Relaxed surfaces of Ni2GaBO5 (Pbam)

Miller indices refer to the conventional cell with roughly a = 9.2 Å, b = 12.2 Å, c = 3.0 Å. A slab's termination, or an adsorbate's site, needn't be the most stable one. Unless it was free, the lattice is the bulk crystal's, which may come from another functional.

A (201) slab (20 B, 20 Ga, 40 Ni and 100 O atoms), relaxed in r2SCAN+U:
180
Lattice="10.9903 0 0 0 12.1674 0 0 0 26.4591" pbc="T T F"
Ni 10.043 6.309 7.251
O 0.143 7.807 7.564
O 5.656 10.403 7.621
O 8.429 1.712 7.696
O 0.417 2.885 7.74
O 3.017 4.348 7.689
O 8.378 7.096 7.686
O 2.79 11.167 7.702
O 0.362 0.512 7.814
O 5.916 3.203 7.81
O 5.924 5.607 7.789
B 1.015 1.686 8.08
B 6.525 4.397 8.093
Ni 9.389 0.118 8.234
Ni 9.434 3.264 8.231
Ni 3.939 5.969 8.224
Ni 3.941 9.659 8.193
Ni 3.98 2.756 8.288
Ga 6.59 7.402 8.295
B 1.325 7.752 8.291
Ni 9.397 8.75 8.298
B 6.789 10.46 8.281
Ga 1.104 10.915 8.29
Ga 6.719 1.473 8.399
Ga 1.322 4.474 8.372
O 10.386 5.058 8.611
O 1.911 6.529 8.611
O 4.773 7.819 8.665
O 1.887 8.928 8.708
O 7.449 9.251 8.688
O 10.276 10.456 8.673
O 7.438 11.664 8.661
O 2.209 1.739 8.794
O 7.739 4.37 8.786
O 4.881 1.06 8.891
Ni 3.192 0.028 9.362
Ni 8.591 6.052 9.507
O 9.555 7.758 10.088
O 4.041 10.468 10.108
O 9.78 0.509 10.249
O 9.832 2.905 10.241
O 4.29 5.611 10.237
O 6.849 7.024 10.182
O 1.309 11.211 10.218
O 6.961 1.754 10.278
O 4.273 3.231 10.314
O 1.406 4.323 10.251
B 10.395 1.688 10.625
B 4.886 4.421 10.638
Ga 4.93 7.514 10.636
Ni 2.314 2.624 10.744
Ni 7.824 3.436 10.728
Ni 2.295 6.087 10.698
Ni 7.779 8.744 10.713
Ni 2.285 9.508 10.703
Ga 10.455 10.764 10.652
Ni 7.787 12.152 10.698
Ga 5.127 1.419 10.802
B 10.712 7.755 10.833
B 5.21 10.479 10.816
Ga 10.633 4.64 10.878
O 0.314 6.558 11.201
O 0.279 8.956 11.208
O 5.79 9.266 11.169
O 8.669 10.416 11.236
O 5.817 11.656 11.215
O 3.242 0.948 11.346
O 8.772 5.123 11.31
O 3.148 7.825 11.252
O 0.544 1.706 11.379
O 6.056 4.396 11.351
Ni 6.991 6.085 11.999
Ni 1.518 12.163 11.994
O 5.246 7.035 12.607
O 7.957 7.789 12.589
O 2.457 10.451 12.614
O 10.734 11.206 12.642
O 8.183 0.495 12.742
O 5.333 1.742 12.701
O 8.207 2.894 12.75
O 10.82 4.328 12.744
O 2.681 5.576 12.723
O 2.682 3.183 12.774
B 8.778 1.687 13.121
B 3.275 4.386 13.12
Ga 8.865 10.755 13.128
Ni 6.207 3.424 13.232
Ni 0.705 6.08 13.248
Ga 3.359 7.487 13.16
Ni 6.178 8.728 13.192
Ni 0.687 9.507 13.227
Ni 6.189 12.164 13.211
Ga 3.535 1.403 13.299
Ni 0.716 2.644 13.267
Ga 9.019 4.671 13.33
B 9.106 7.771 13.338
B 3.619 10.47 13.34
O 9.701 6.579 13.717
O 9.677 8.978 13.71
O 4.211 9.267 13.686
O 7.064 10.412 13.715
O 4.213 11.66 13.736
O 4.437 4.367 13.845
O 7.15 5.123 13.817
O 1.561 7.826 13.758
O 1.647 0.952 13.852
O 9.927 1.705 13.87
Ni 10.893 0.002 14.46
Ni 5.375 6.08 14.465
O 3.652 7.032 15.113
O 6.35 7.79 15.08
O 0.838 10.48 15.109
O 9.112 11.206 15.15
O 3.746 1.741 15.207
O 9.215 4.332 15.223
O 1.077 5.572 15.244
O 6.58 0.474 15.258
O 6.615 2.872 15.251
O 1.103 3.182 15.29
B 7.172 1.671 15.626
B 1.684 4.396 15.643
Ga 7.251 10.724 15.581
Ni 10.105 2.661 15.746
Ga 1.766 7.503 15.657
Ni 4.58 8.708 15.715
Ni 10.06 9.52 15.731
Ni 4.599 0.003 15.761
Ga 1.964 1.431 15.823
Ni 4.609 3.424 15.756
Ga 7.429 4.68 15.807
Ni 10.097 6.068 15.76
B 7.489 7.772 15.834
B 2.008 10.504 15.821
O 2.621 9.315 16.145
O 5.585 5.128 16.241
O 8.104 6.593 16.21
O 10.923 7.838 16.181
O 8.052 8.989 16.219
O 5.488 10.407 16.208
O 2.604 11.695 16.222
O 0.045 0.941 16.277
O 8.328 1.675 16.371
O 2.852 4.384 16.351
Ni 9.293 12.136 16.953
Ni 3.702 6.112 17.097
O 2.013 7.144 17.568
O 4.685 7.823 17.666
O 10.145 10.454 17.673
O 4.982 0.445 17.848
O 2.121 1.735 17.794
O 5.007 2.844 17.75
O 10.435 3.167 17.77
O 7.608 4.373 17.786
O 10.446 5.581 17.798
O 7.498 11.142 17.849
Ga 0.174 7.557 18.06
Ga 5.572 10.558 18.087
Ga 0.304 1.318 18.163
B 5.569 1.668 18.168
Ni 8.487 2.667 18.161
B 0.105 4.377 18.178
Ga 5.79 4.831 18.169
Ni 8.495 6.202 18.224
Ni 2.914 8.84 18.171
Ni 8.45 9.348 18.228
Ni 2.955 12.053 18.235
Ni 2.953 3.576 18.266
B 5.879 7.77 18.379
B 0.369 10.481 18.366
O 6.532 6.596 18.645
O 0.978 9.287 18.649
O 6.477 8.969 18.719
O 0.97 11.691 18.67
O 9.506 1.012 18.773
O 1.237 4.32 18.839
O 4.104 5.083 18.757
O 9.455 7.796 18.763
O 3.877 10.432 18.77
O 6.751 1.724 18.895
Ni 7.841 0.226 19.209

A (201) slab (20 B, 20 Ga, 40 Ni and 100 O atoms, net moment 0.9 μB), relaxed in r2SCAN+U with the first 68 atoms held:
180
Lattice="10.9903 0 0 0 12.1674 0 0 0 25.8446" pbc="T T F"
B 10.375 1.69 10.628
B 4.88 4.394 10.628
Ni 7.793 0 10.734
Ni 2.307 2.658 10.739
Ni 7.802 3.426 10.739
Ni 2.298 6.084 10.734
Ga 4.956 7.494 10.676
Ni 7.784 8.741 10.728
Ni 2.289 9.51 10.728
Ga 10.451 10.757 10.676
Ga 5.135 1.41 10.791
Ga 10.63 4.674 10.791
B 10.706 7.774 10.84
B 5.211 10.478 10.84
O 0.312 6.584 11.222
O 0.296 8.974 11.211
O 5.791 9.277 11.211
O 5.807 11.667 11.222
O 3.237 0.955 11.335
O 8.732 5.128 11.335
O 3.155 7.828 11.283
O 8.65 10.423 11.283
O 0.539 1.707 11.367
O 6.034 4.377 11.367
Ni 1.499 0 11.982
Ni 6.994 6.084 11.982
O 5.255 7.039 12.628
O 7.953 7.791 12.596
O 2.458 10.46 12.596
O 10.75 11.212 12.628
O 8.18 0.5 12.742
O 5.337 1.744 12.68
O 10.832 4.34 12.68
O 2.685 5.583 12.742
O 8.196 2.891 12.752
O 2.701 3.193 12.752
B 8.777 1.69 13.124
B 3.281 4.394 13.124
Ni 6.194 0 13.23
Ni 0.708 2.658 13.235
Ni 6.203 3.426 13.235
Ni 0.699 6.084 13.23
Ga 3.357 7.494 13.172
Ni 6.185 8.741 13.224
Ni 0.69 9.51 13.224
Ga 8.852 10.757 13.172
Ga 3.537 1.41 13.287
Ga 9.032 4.674 13.287
B 9.107 7.774 13.335
B 3.612 10.478 13.335
O 9.703 6.584 13.717
O 9.688 8.974 13.707
O 4.192 9.277 13.707
O 4.208 11.667 13.717
O 1.638 0.955 13.831
O 7.133 5.128 13.831
O 1.557 7.828 13.779
O 7.052 10.423 13.779
O 9.931 1.707 13.863
O 4.436 4.377 13.863
Ni 10.89 0 14.477
Ni 5.395 6.084 14.477
O 3.657 7.039 15.124
O 6.354 7.791 15.092
O 0.859 10.46 15.092
O 9.152 11.212 15.124
O 3.738 1.744 15.176
O 9.233 4.34 15.176
Ni 10.085 6.263 7.284
Ni 4.593 11.99 7.284
O 8.493 1.717 7.645
O 2.998 4.366 7.645
O 0.144 7.827 7.564
O 5.64 10.423 7.564
O 0.424 2.879 7.745
O 5.919 3.205 7.746
O 8.346 7.102 7.682
O 2.85 11.149 7.682
O 0.402 0.488 7.77
O 5.898 5.596 7.77
B 1.027 1.681 8.065
B 6.522 4.403 8.065
Ni 9.417 0.114 8.232
Ni 3.961 2.807 8.248
Ni 9.456 3.276 8.248
Ni 3.922 5.97 8.232
Ga 6.797 1.562 8.346
Ga 1.303 4.521 8.346
Ga 6.592 7.363 8.285
B 1.321 7.769 8.262
Ni 9.393 8.723 8.286
Ni 3.898 9.529 8.285
B 6.817 10.481 8.262
Ga 1.097 10.889 8.285
O 1.925 6.564 8.602
O 7.42 11.686 8.603
O 4.874 1.045 8.732
O 10.371 5.039 8.729
O 4.774 7.802 8.668
O 1.91 8.967 8.651
O 7.405 9.284 8.651
O 10.269 10.45 8.668
O 2.228 1.721 8.767
O 7.723 4.363 8.766
Ni 3.094 0.028 9.509
Ni 8.589 6.056 9.51
O 9.55 7.779 10.089
O 4.055 10.472 10.089
O 9.776 0.501 10.225
O 6.93 1.746 10.213
O 9.799 2.894 10.237
O 4.303 3.19 10.237
O 1.435 4.338 10.214
O 4.281 5.583 10.226
O 6.839 7.038 10.162
O 1.344 11.213 10.162
O 6.573 0.5 15.221
O 6.608 2.887 15.245
O 1.121 3.197 15.222
O 1.077 5.584 15.213
B 7.182 1.678 15.623
B 1.685 4.404 15.602
Ga 1.764 7.521 15.689
Ga 7.267 10.742 15.693
Ni 4.601 0.006 15.764
Ga 1.957 1.433 15.825
Ni 10.109 2.659 15.767
Ni 4.608 3.427 15.75
Ga 7.456 4.648 15.843
Ni 10.1 6.071 15.775
B 7.515 7.748 15.827
Ni 4.582 8.712 15.757
Ni 10.075 9.541 15.762
B 2.02 10.507 15.823
O 0.111 0.961 16.245
O 5.582 5.124 16.25
O 8.103 6.553 16.211
O 10.928 7.839 16.187
O 8.113 8.939 16.166
O 2.622 9.319 16.16
O 5.437 10.41 16.184
O 2.61 11.704 16.203
O 8.346 1.69 16.336
O 2.852 4.391 16.314
Ni 3.695 6.113 17.085
Ni 9.202 12.136 17.12
O 2.026 7.15 17.572
O 7.511 11.107 17.59
O 10.487 3.208 17.725
O 4.677 7.799 17.677
O 10.18 10.442 17.679
O 4.915 0.47 17.798
O 2.143 1.778 17.806
O 4.819 2.881 17.756
O 7.612 4.34 17.795
O 10.484 5.601 17.82
B 5.518 1.695 18.137
B 0.157 4.38 18.106
Ga 0.169 7.581 18.081
Ga 5.663 10.652 18.076
Ga 0.298 1.295 18.175
Ni 8.456 2.518 18.246
Ni 2.99 3.519 18.203
Ga 5.802 4.824 18.168
Ni 8.499 6.19 18.242
Ni 2.946 8.854 18.191
Ni 8.447 9.393 18.198
Ni 2.993 12.042 18.231
B 5.884 7.777 18.376
B 0.406 10.471 18.363
O 1.048 11.668 18.618
O 6.691 1.813 18.719
O 1.362 4.372 18.698
O 4.048 5.033 18.72
O 6.509 6.579 18.663
O 9.438 7.799 18.748
O 6.494 8.971 18.668
O 1.006 9.272 18.668
O 3.94 10.442 18.745
O 9.593 1.01 18.759

A (001) slab (16 B, 16 Ga, 32 Ni and 80 O atoms), relaxed in r2SCAN+U:
144
Lattice="9.2546 0 0 0 12.1674 0 0 0 25.8357" pbc="T T F"
O 8.37 1.72 7.029
O 0.885 10.447 7.029
Ni 0 0 7.119
O 1.21 4.962 7.149
O 8.044 7.206 7.149
Ni 0.152 3.352 7.197
Ni 9.103 8.816 7.197
Ni 0 6.084 8.342
O 1.467 0.393 8.43
O 3.549 1.579 8.398
O 6.131 3.149 8.397
B 6.777 4.369 8.413
O 8.168 4.356 8.436
O 1.086 7.812 8.436
B 2.477 7.798 8.413
O 3.124 9.018 8.397
O 5.706 10.589 8.398
O 7.788 11.775 8.43
B 2.197 1.592 8.468
Ga 7.24 1.596 8.519
O 6.084 5.544 8.497
O 3.17 6.623 8.497
Ga 2.014 10.572 8.519
B 7.058 10.575 8.468
Ni 4.627 0 8.621
O 1.506 2.778 8.587
Ga 2.346 4.851 8.557
Ga 6.909 7.316 8.557
O 7.749 9.389 8.587
Ni 4.664 2.668 9.78
Ni 4.627 6.084 9.844
Ni 4.591 9.499 9.78
O 5.799 0.989 9.875
O 3.607 4.34 9.855
O 5.648 7.827 9.855
O 3.455 11.179 9.875
Ni 0 0 9.995
Ni 0.059 3.445 10.031
Ni 9.196 8.722 10.031
O 8.311 1.766 10.052
O 1.109 5.142 10.061
O 8.145 7.025 10.061
O 0.943 10.402 10.052
Ni 4.627 0 11.394
O 1.42 0.498 11.44
B 2.134 1.689 11.43
O 3.503 1.707 11.353
O 6.051 3.2 11.372
B 6.739 4.402 11.421
Ga 2.445 4.672 11.426
O 6.026 5.591 11.418
O 3.229 6.576 11.418
Ga 6.809 7.496 11.426
B 2.516 7.765 11.421
O 3.203 8.968 11.372
O 5.752 10.461 11.353
B 7.12 10.479 11.43
O 7.835 11.67 11.44
Ga 7.046 1.427 11.462
O 1.452 2.892 11.507
O 8.11 4.379 11.484
Ni 0 6.084 11.494
O 1.144 7.788 11.484
O 7.803 9.275 11.507
Ga 2.209 10.74 11.462
Ni 4.643 2.653 12.85
Ni 4.612 9.514 12.85
Ni 0 0 12.943
O 5.742 0.954 12.853
O 3.618 4.336 12.886
Ni 4.627 6.084 12.893
O 5.637 7.831 12.886
O 3.513 11.214 12.853
O 8.245 1.747 12.95
Ni 0.016 3.43 12.986
O 1.114 5.13 12.983
O 8.14 7.037 12.983
Ni 9.239 8.737 12.986
O 1.009 10.42 12.95
Ni 4.627 0 14.343
O 6.079 3.191 14.329
O 3.176 8.976 14.329
O 1.399 0.492 14.418
Ga 7.072 1.412 14.41
B 2.112 1.681 14.415
O 3.483 1.704 14.351
B 6.762 4.395 14.406
Ga 2.419 4.657 14.374
O 6.047 5.586 14.396
Ni 0 6.084 14.442
O 3.207 6.581 14.396
Ga 6.836 7.511 14.374
B 2.493 7.772 14.406
O 5.772 10.463 14.351
B 7.143 10.486 14.415
Ga 2.182 10.755 14.41
O 7.856 11.675 14.418
O 1.424 2.884 14.464
O 8.13 4.377 14.482
O 1.124 7.79 14.482
O 7.831 9.284 14.464
O 5.737 0.941 15.775
Ni 4.686 2.638 15.805
O 3.684 4.318 15.783
Ni 4.627 6.084 15.841
O 5.57 7.85 15.783
Ni 4.568 9.529 15.805
O 3.518 11.226 15.775
Ni 0 0 15.992
O 8.234 1.744 15.981
O 1.172 5.095 15.96
O 8.083 7.072 15.96
O 1.02 10.424 15.981
Ni 0.037 3.416 16.056
Ni 9.218 8.752 16.056
O 6.133 3.306 17.249
Ni 0 6.084 17.215
O 3.122 8.862 17.249
O 1.457 0.54 17.339
Ga 6.973 1.232 17.279
Ga 2.613 4.488 17.317
Ga 6.641 7.679 17.317
Ga 2.282 10.936 17.279
O 7.797 11.627 17.339
B 2.15 1.714 17.422
O 3.542 1.728 17.4
O 1.504 2.935 17.438
B 6.824 4.492 17.368
O 8.176 4.505 17.438
O 6.094 5.692 17.406
O 3.161 6.476 17.406
O 1.079 7.662 17.438
B 2.431 7.675 17.368
O 7.751 9.233 17.438
O 5.713 10.44 17.4
B 7.104 10.453 17.422
Ni 4.627 0 17.495
Ni 4.779 2.732 18.639
Ni 4.476 9.435 18.639
O 5.838 1.122 18.688
Ni 4.627 6.084 18.718
O 3.417 11.045 18.688
O 3.742 4.363 18.807
O 5.512 7.804 18.807

A (101) slab (16 B, 16 Ga, 32 Ni and 80 O atoms), relaxed in r2SCAN+U with the first 52 atoms held:
144
Lattice="9.7176 0 0 0 12.1674 0 0 0 25.2634" pbc="T T F"
O 4.411 3.193 10.588
O 4.393 5.583 10.583
B 5.067 4.394 10.799
Ga 5.153 7.494 10.826
Ga 5.356 1.41 10.891
B 5.441 10.478 10.918
O 6.097 9.277 11.129
O 6.116 11.667 11.134
O 6.372 4.377 11.217
O 1.537 11.212 11.224
O 1.629 4.34 11.254
Ni 2.609 2.658 11.567
Ni 2.599 6.084 11.564
Ni 7.458 6.084 11.564
Ni 2.589 9.51 11.561
O 3.661 0.955 11.904
O 3.568 7.828 11.875
O 8.543 7.791 11.912
O 8.8 0.5 11.994
O 8.818 2.891 12
B 9.474 1.69 12.21
Ga 9.559 10.757 12.237
Ga 0.045 4.674 12.302
B 0.13 7.774 12.33
O 0.805 6.584 12.546
O 0.787 8.974 12.54
O 1.062 1.707 12.628
O 5.944 7.039 12.635
O 6.036 1.744 12.665
Ni 2.147 0 12.976
Ni 7.006 0 12.976
Ni 7.016 3.426 12.979
Ni 6.995 8.741 12.972
O 8.068 5.128 13.316
O 7.975 10.423 13.286
O 3.232 10.46 13.323
O 3.507 3.193 13.411
O 3.489 5.583 13.405
B 4.163 4.394 13.621
Ga 4.249 7.494 13.649
Ga 4.452 1.41 13.714
B 4.537 10.478 13.741
O 5.468 4.377 14.039
O 5.193 9.277 13.951
O 0.633 11.212 14.047
O 5.211 11.667 13.957
O 0.725 4.34 14.076
Ni 1.705 2.658 14.39
Ni 1.695 6.084 14.387
Ni 6.554 6.084 14.387
Ni 1.685 9.51 14.384
O 2.664 7.828 14.697
O 7.919 1.733 7.045
O 7.604 7.198 7.122
Ni 8.723 0.001 7.424
Ni 8.818 3.424 7.49
Ni 8.599 8.798 7.483
O 9.566 10.447 7.584
O 4.963 10.485 7.602
O 5.341 3.161 7.684
Ni 3.878 12.022 7.67
O 0.049 5.032 7.8
O 5.284 5.561 7.768
B 5.963 4.38 7.905
Ga 6.413 1.633 8.125
Ga 6.095 7.306 8.11
B 6.258 10.544 8.056
O 6.908 11.769 8.202
O 7.26 4.352 8.373
O 6.889 9.379 8.387
O 2.622 4.318 8.485
O 2.449 11.187 8.519
Ni 3.546 5.959 8.733
Ni 8.394 6.078 8.68
Ni 3.602 2.777 8.751
Ni 3.535 9.521 8.785
O 4.455 7.795 8.938
O 4.604 1.033 8.95
O 0.011 0.461 9.133
O 9.464 7.806 9.065
O 0.006 2.834 9.226
Ga 0.714 10.698 9.258
B 0.688 1.655 9.366
Ga 1.01 4.661 9.365
B 1.067 7.764 9.438
O 1.723 8.976 9.63
O 2.005 1.683 9.743
O 1.751 6.592 9.662
O 6.961 1.756 9.914
O 6.815 7.054 9.896
Ni 7.947 3.467 10.195
Ni 7.89 8.752 10.175
Ni 2.994 12.155 10.223
Ni 7.926 12.162 10.162
O 8.888 10.426 10.449
O 4.141 10.462 10.498
O 8.953 5.145 10.552
O 2.773 0.954 14.637
O 7.598 7.777 14.765
O 7.878 0.494 14.851
O 7.903 2.887 14.87
Ga 8.678 10.75 15.018
B 8.567 1.678 15.069
Ga 8.885 4.633 15.076
B 8.907 7.743 15.15
O 9.59 8.929 15.317
O 0.163 1.695 15.449
O 9.584 6.549 15.378
O 5 7.045 15.48
O 5.112 1.724 15.58
Ni 6.065 3.393 15.943
Ni 6.017 8.736 15.923
Ni 1.258 12.143 15.88
Ni 6.084 12.158 15.91
O 7.152 5.098 16.132
O 7.043 10.419 16.113
O 2.637 3.262 16.234
O 2.278 10.387 16.22
O 2.575 5.666 16.348
Ga 3.505 1.24 16.439
B 3.268 4.452 16.506
Ga 3.192 7.65 16.46
B 3.61 10.427 16.615
O 4.302 11.603 16.705
O 4.241 9.21 16.822
O 9.523 11.101 16.78
O 9.675 4.336 16.905
O 4.579 4.476 16.904
Ni 5.64 6.072 17.059
Ni 0.741 6.187 17.22
Ni 0.703 9.372 17.171
Ni 0.858 2.502 17.252
O 2.037 0.974 17.433
O 6.574 7.656 17.633
O 1.728 7.799 17.575
Ga 8.065 4.599 17.726
Ga 7.95 10.871 17.674
O 7.199 0.473 17.814
O 7.113 2.949 17.791
B 7.875 1.727 18.047
B 7.872 7.704 18.042
O 8.573 6.47 18.239
O 8.516 8.958 18.167
O 9.135 1.84 18.41
